Relaxed structures from a DFT study of the asymmetric 47° grain boundary (-3 7 -6)/(-3 1 -6) in C11b WSi2

They can include metastable forms and reference structures, such as a clean host or a free molecule. Learned potentials proposed many of the starting structures, and made any amorphous part.

A form of the boundary (154 Si and 77 W atoms), relaxed in r2SCAN:
231
Lattice="10.1072 0 0.0023 -2.0654 9.9375 -0.0001 -4.4429 2.9833 31.6554" pbc="T T T"
W 0 0 0
Si 1.983 6.614 0.011
Si -0.022 2.587 0.409
W 6.039 5.901 0.402
Si 1.99 9.217 0.395
W 4.035 1.87 0.789
Si -0.01 5.18 0.815
Si 6.022 8.477 0.818
Si 8.092 1.146 1.204
Si 4.017 4.454 1.21
W -0.032 7.76 1.205
Si 2.01 0.415 1.588
W 8.075 3.728 1.606
Si 4.024 7.041 1.622
Si 2.009 3.023 2.002
Si 8.053 6.313 2.004
W 4.006 9.626 2.004
Si 6.056 2.282 2.406
W 2.006 5.586 2.42
Si -2.05 8.905 2.398
W -0.005 1.562 2.803
Si 6.058 4.883 2.819
Si 1.998 8.162 2.818
Si 4.059 0.856 3.147
W 6.037 7.453 3.211
Si -0.022 4.149 3.272
W 4.033 3.428 3.584
Si 6.026 10.013 3.627
Si -0.001 6.712 3.665
Si 8.085 2.696 4.006
W -0.041 9.328 3.971
Si 4.017 6.021 4.07
Si 2.025 1.969 4.391
W 8.029 5.282 4.389
Si 4.048 8.559 4.483
W 6.087 1.226 4.792
Si -2.054 7.824 4.8
Si 1.987 4.581 4.861
Si 0.002 0.514 5.173
Si 6.026 3.877 5.198
W 1.972 7.177 5.2
Si 1.999 9.743 5.405
W 0 3.061 5.636
Si 5.986 6.422 5.684
Si 4.062 2.376 5.954
W 6.082 8.99 6.021
Si -0.083 8.193 6.271
Si 8.098 1.593 6.429
W 3.985 4.92 6.39
W 2.122 0.792 6.71
Si 8.13 4.207 6.684
Si 0.415 5.583 6.675
Si 2.059 3.342 7.122
W -1.96 6.779 7.192
Si 4.026 10.023 7.179
W 6.049 2.755 7.453
Si -2.051 9.618 7.461
Si 2.916 6.856 7.644
Si 1.831 9.076 7.673
W 5.578 6.959 8.155
Si -0.108 3.337 8.287
Si 3.794 1.72 8.374
Si 6.938 4.878 8.593
Si 4.545 4.406 8.875
W 1.795 4.921 9.005
Si -0.135 6.551 8.988
W 5.898 9.96 8.962
Si -2.392 8.211 9.192
Si 5.983 1.495 9.46
Si -0.089 9.843 9.557
Si -0.177 1.397 9.779
W 7.953 2.999 9.927
Si 3.826 6.436 9.937
W 1.779 7.95 9.882
Si 1.892 2.797 10.515
Si -0.22 4.512 10.587
W -2.226 6.165 10.57
Si 5.777 7.839 10.58
Si 3.774 9.376 10.602
W 3.87 1.137 10.763
Si 5.82 2.784 11.429
W 3.799 4.301 11.423
Si 1.774 5.903 11.422
Si -0.247 7.612 11.371
W -2.263 9.277 11.411
Si 5.838 10.925 11.46
W -0.184 2.413 12.233
Si -2.238 4.087 12.188
Si 5.834 5.69 12.16
Si 1.764 9.028 12.229
Si -0.253 10.699 12.213
W 3.814 7.397 12.254
Si 3.842 2.23 13.037
Si 1.802 3.848 12.994
W -0.235 5.532 13.023
Si -2.249 7.188 12.993
Si 5.827 8.841 13.026
W 3.813 10.485 13.042
Si 7.879 2.016 13.832
W 5.862 3.671 13.847
Si 3.831 5.307 13.801
Si 1.78 6.971 13.838
W -0.242 8.624 13.839
Si -2.245 10.299 13.83
W 1.821 1.804 14.643
Si -0.199 3.463 14.611
Si -2.243 5.117 14.629
W 5.839 6.768 14.612
Si 3.815 8.44 14.633
Si 1.773 10.083 14.632
Si 5.87 1.592 15.418
Si 3.832 3.257 15.442
W 1.806 4.908 15.424
Si -0.215 6.567 15.425
Si -2.259 8.212 15.428
W 5.831 9.875 15.432
W -2.232 3.046 16.225
Si 5.858 4.708 16.23
Si 3.814 6.354 16.233
W 1.793 8.012 16.233
Si -0.233 9.664 16.216
Si -2.271 11.329 16.24
Si 1.826 2.838 17.026
Si -0.216 4.481 17.025
W -2.24 6.153 17.046
Si 5.842 7.804 17.028
Si 3.798 9.458 17.046
W 1.778 11.117 17.015
Si 5.844 2.622 17.828
W 3.841 4.297 17.819
Si 1.819 5.95 17.82
W -2.263 9.25 17.811
Si -4.28 10.905 17.826
Si -0.232 7.614 17.857
W -0.214 2.435 18.616
Si -2.228 4.08 18.632
W 3.834 7.389 18.635
Si -0.243 10.691 18.621
Si 5.848 5.732 18.665
Si 1.797 9.073 18.663
Si 3.852 2.222 19.445
Si 1.835 3.893 19.429
W -0.215 5.524 19.404
W 3.783 10.507 19.424
Si -2.235 7.231 19.498
Si 5.837 8.834 19.47
Si -2.239 1.996 20.198
W 5.862 3.644 20.247
Si 1.825 7.018 20.236
W -0.2 8.62 20.234
Si -2.221 10.137 20.229
Si 3.846 5.308 20.287
W -0.271 11.784 20.894
Si -0.175 3.545 21.056
Si -2.178 5.082 21.077
W 5.825 6.756 21.087
Si 3.819 8.409 21.07
Si 1.707 10.124 21.142
Si -0.227 6.485 21.721
W -4.354 9.922 21.73
W 1.82 4.97 21.775
Si 3.776 11.524 21.879
Si 3.688 3.078 22.101
Si -2.384 11.426 22.197
Si 5.991 4.71 22.465
W -2.299 2.961 22.695
Si 3.734 6.37 22.67
W 1.804 8 22.653
Si -0.946 8.515 22.783
Si -3.34 8.043 23.065
Si -0.195 11.201 23.284
Si 3.707 9.584 23.37
W -1.979 5.962 23.502
Si 1.768 3.845 23.985
Si 0.683 6.065 24.013
Si 5.65 3.303 24.197
W -2.45 10.165 24.205
Si -0.427 2.898 24.479
W 5.559 6.141 24.465
Si 1.54 9.579 24.535
W 1.477 12.128 24.948
Si 3.184 7.337 24.982
Si -4.531 8.714 24.973
Si -4.499 11.328 25.229
W -0.386 8 25.267
Si 3.681 4.728 25.386
W -2.483 3.931 25.637
Si -0.463 10.545 25.704
Si -2.387 6.499 25.974
W 3.599 9.86 26.022
Si 1.6 3.178 26.252
W 1.627 5.744 26.458
Si -2.427 9.044 26.46
Si 3.597 12.406 26.484
Si 1.612 8.34 26.797
Si 5.653 5.097 26.858
W -2.488 11.695 26.866
Si -0.449 4.362 27.175
W -4.43 7.639 27.268
Si 1.574 10.952 27.267
Si -0.418 6.9 27.588
W 3.64 3.593 27.687
Si -4.486 10.225 27.652
Si -2.427 2.907 28.03
Si 3.599 6.209 27.993
W -0.434 9.492 28.073
W -2.438 5.468 28.447
Si 3.621 8.772 28.386
Si -0.46 12.065 28.51
Si 1.6 4.759 28.84
Si -2.459 8.038 28.838
W 3.604 11.359 28.855
W 1.593 7.335 29.238
Si 5.649 4.016 29.26
Si -2.457 10.639 29.252
W -0.407 3.295 29.654
Si -4.454 6.608 29.654
Si 1.59 9.897 29.655
Si -0.425 5.88 30.035
W -4.476 9.192 30.052
Si 1.589 12.506 30.07
Si -0.418 8.467 30.447
W 3.631 5.16 30.453
Si -4.493 11.775 30.453
Si -2.423 4.444 30.839
Si 3.609 7.741 30.843
W -0.436 11.05 30.868
Si 3.621 10.333 31.249
Si 1.609 3.704 31.263
W -2.44 7.02 31.256
Si 1.616 6.307 31.646

A form of the boundary (154 Si and 77 W atoms), relaxed in r2SCAN:
231
Lattice="10.1072 0 -0.0056 -2.0654 9.9375 0.0064 -4.4797 2.9631 31.722" pbc="T T T"
W 0 0 0
Si 1.986 6.615 0.011
Si -0.02 2.586 0.405
W 6.037 5.902 0.401
Si 1.989 9.217 0.391
W 4.036 1.87 0.79
Si -0.012 5.181 0.806
Si 6.021 8.478 0.818
Si 8.089 1.147 1.203
Si 4.016 4.452 1.213
W -0.034 7.762 1.199
Si 2.013 0.414 1.59
W 8.071 3.733 1.601
Si 4.023 7.041 1.624
Si 2.015 3.019 2.001
Si 8.051 6.308 2.011
W 4.006 9.619 1.997
Si 6.06 2.278 2.421
W 1.999 5.587 2.412
Si -2.052 8.908 2.393
W 0.002 1.56 2.793
Si 6.044 4.881 2.807
Si 2.003 8.167 2.817
Si 4.053 0.856 3.154
Si -0.017 4.129 3.233
W 6.038 7.443 3.212
W 4.028 3.435 3.59
Si -0.011 6.721 3.619
Si 6.018 10.026 3.622
Si 8.08 2.684 4.011
W -0.037 9.323 3.978
Si 4.011 6.035 4.085
Si 2.035 1.965 4.404
W 8.065 5.284 4.414
Si 4.042 8.584 4.5
W 6.076 1.266 4.741
Si -2.058 7.842 4.787
Si 1.999 4.563 4.867
Si 0.007 0.522 5.175
Si 6.021 3.874 5.205
W 1.944 7.172 5.172
Si 2.026 9.749 5.435
W -0.015 3.064 5.618
Si 6.002 6.403 5.694
Si 4.095 2.352 5.985
Si 0.015 5.657 6.041
W 6.119 8.979 5.977
Si -0.088 8.214 6.309
Si 8.016 1.547 6.44
W 3.955 4.92 6.395
W 2.129 0.801 6.722
Si 8.103 4.145 6.737
Si 2.042 3.362 7.132
W -1.967 6.782 7.204
Si 4.12 9.104 7.402
W 6.04 2.812 7.498
Si -2.079 9.69 7.487
Si 2.901 6.861 7.666
Si 1.748 9.067 7.736
W 5.516 7.005 8.169
Si -0.102 3.476 8.286
Si 3.765 1.799 8.411
Si 6.904 4.9 8.597
Si 4.538 4.445 8.896
Si -0.11 6.487 8.915
W 5.858 9.95 8.98
W 1.861 4.874 9.113
Si -2.416 8.218 9.193
Si 5.937 1.464 9.432
Si -0.133 9.839 9.628
Si -0.185 1.431 9.776
W 7.939 3.006 9.932
W 1.717 7.946 9.933
Si 3.788 6.473 9.972
Si 1.859 2.766 10.546
Si -0.227 4.512 10.627
W -2.25 6.164 10.583
Si 5.764 7.834 10.613
Si 3.727 9.363 10.626
W 3.848 1.138 10.802
Si 5.792 2.772 11.429
Si -0.287 7.597 11.372
W -2.294 9.279 11.427
W 3.771 4.306 11.455
Si 1.74 5.914 11.472
Si 5.804 10.934 11.472
Si -2.268 4.089 12.203
Si 5.812 5.69 12.184
Si -0.283 10.692 12.247
W -0.214 2.406 12.264
W 3.791 7.397 12.295
Si 1.73 9.023 12.266
Si 1.774 3.845 13.028
Si -2.277 7.189 13.017
Si 3.815 2.229 13.066
W -0.267 5.53 13.059
Si 5.8 8.842 13.051
W 3.784 10.484 13.07
Si 3.804 5.309 13.83
Si 7.847 2.015 13.855
W 5.833 3.669 13.872
Si 1.751 6.971 13.871
W -0.275 8.62 13.871
Si -2.277 10.293 13.857
Si -0.231 3.46 14.64
W 5.812 6.767 14.641
W 1.79 1.801 14.672
Si -2.273 5.115 14.656
Si 3.786 8.439 14.666
Si 1.743 10.08 14.661
Si 5.84 1.59 15.447
Si 3.804 3.256 15.47
W 1.775 4.905 15.453
Si -0.249 6.565 15.457
Si -2.289 8.209 15.458
W 5.801 9.873 15.461
W -2.239 3.028 16.262
Si 5.851 4.691 16.264
Si 3.811 6.336 16.266
W 1.787 7.995 16.27
Si -0.242 9.645 16.253
Si -2.278 11.31 16.276
Si 1.819 2.82 17.061
Si -0.224 4.462 17.057
W -2.25 6.133 17.081
Si 5.836 7.786 17.067
Si 3.793 9.441 17.083
W 1.772 11.1 17.05
Si 5.839 2.607 17.866
W 3.837 4.28 17.851
Si 1.811 5.93 17.852
Si -0.242 7.591 17.893
W -2.271 9.232 17.851
Si -4.285 10.885 17.868
W -0.222 2.417 18.652
Si -2.238 4.059 18.671
Si 5.839 5.712 18.705
W 3.829 7.37 18.663
Si 1.788 9.056 18.694
Si -0.253 10.671 18.657
W -0.229 5.504 19.428
Si 3.845 2.209 19.476
Si 1.832 3.877 19.457
Si -2.25 7.211 19.539
Si 5.83 8.812 19.52
W 3.776 10.494 19.459
Si -2.242 1.967 20.251
W 5.856 3.622 20.296
Si 1.822 6.986 20.251
W -0.209 8.595 20.267
Si -2.23 10.129 20.293
Si 3.849 5.304 20.351
W -0.286 11.763 20.921
Si -0.164 3.538 21.097
Si -2.202 5.066 21.109
W 5.813 6.737 21.14
Si 3.789 8.389 21.095
Si 1.703 10.135 21.177
W 1.845 4.954 21.789
Si -0.226 6.427 21.751
W -4.377 9.894 21.791
Si 3.747 11.47 21.947
Si 3.695 3.061 22.095
Si -2.375 11.436 22.291
Si 5.978 4.683 22.53
W 1.701 8.026 22.61
W -2.296 2.951 22.742
Si 3.672 6.413 22.807
Si -0.976 8.456 22.827
Si -3.342 8.001 23.126
Si -0.203 11.101 23.312
Si 3.664 9.424 23.437
W -1.953 5.896 23.553
Si 1.814 3.833 23.986
Si 0.661 6.04 24.057
Si 5.641 3.21 24.236
W -2.478 10.089 24.224
Si -0.558 3.796 24.32
W 5.529 6.119 24.518
Si 1.521 9.539 24.591
Si -4.541 8.756 24.985
W 1.433 12.099 25.001
W -0.393 7.981 25.328
Si -4.454 11.354 25.282
Si 3.65 4.687 25.414
W -2.557 3.921 25.746
Si 3.547 7.244 25.682
Si -0.533 10.549 25.738
Si -2.439 6.497 26.028
W 3.578 9.836 26.105
Si 1.536 3.151 26.287
Si -2.459 9.027 26.518
Si 3.555 12.379 26.548
W 1.618 5.729 26.55
Si 5.62 5.059 26.935
Si 1.564 8.338 26.855
W -2.514 11.634 26.981
Si -0.479 4.316 27.222
W -4.503 7.617 27.309
Si 1.527 10.936 27.319
Si -0.449 6.865 27.638
W 3.599 3.577 27.745
Si -4.518 10.217 27.712
Si -2.456 2.875 28.101
Si 3.573 6.179 28.104
W -0.466 9.465 28.132
W -2.476 5.457 28.511
Si 3.579 8.772 28.489
Si -0.491 12.044 28.568
Si 1.559 4.734 28.905
Si -2.482 8.019 28.916
W 3.56 11.341 28.93
Si 5.614 3.992 29.329
W 1.564 7.314 29.311
Si -2.498 10.622 29.302
W -0.444 3.281 29.726
Si -4.488 6.593 29.711
Si 1.547 9.882 29.721
Si -0.461 5.859 30.098
W -4.508 9.167 30.121
Si 1.549 12.487 30.133
W 3.596 5.138 30.524
Si -0.454 8.449 30.51
Si -4.527 11.753 30.52
Si -2.458 4.423 30.905
Si 3.574 7.72 30.916
W -0.474 11.031 30.933
Si 1.573 3.684 31.331
W -2.475 6.998 31.321
Si 3.582 10.314 31.318
Si 1.576 6.285 31.712
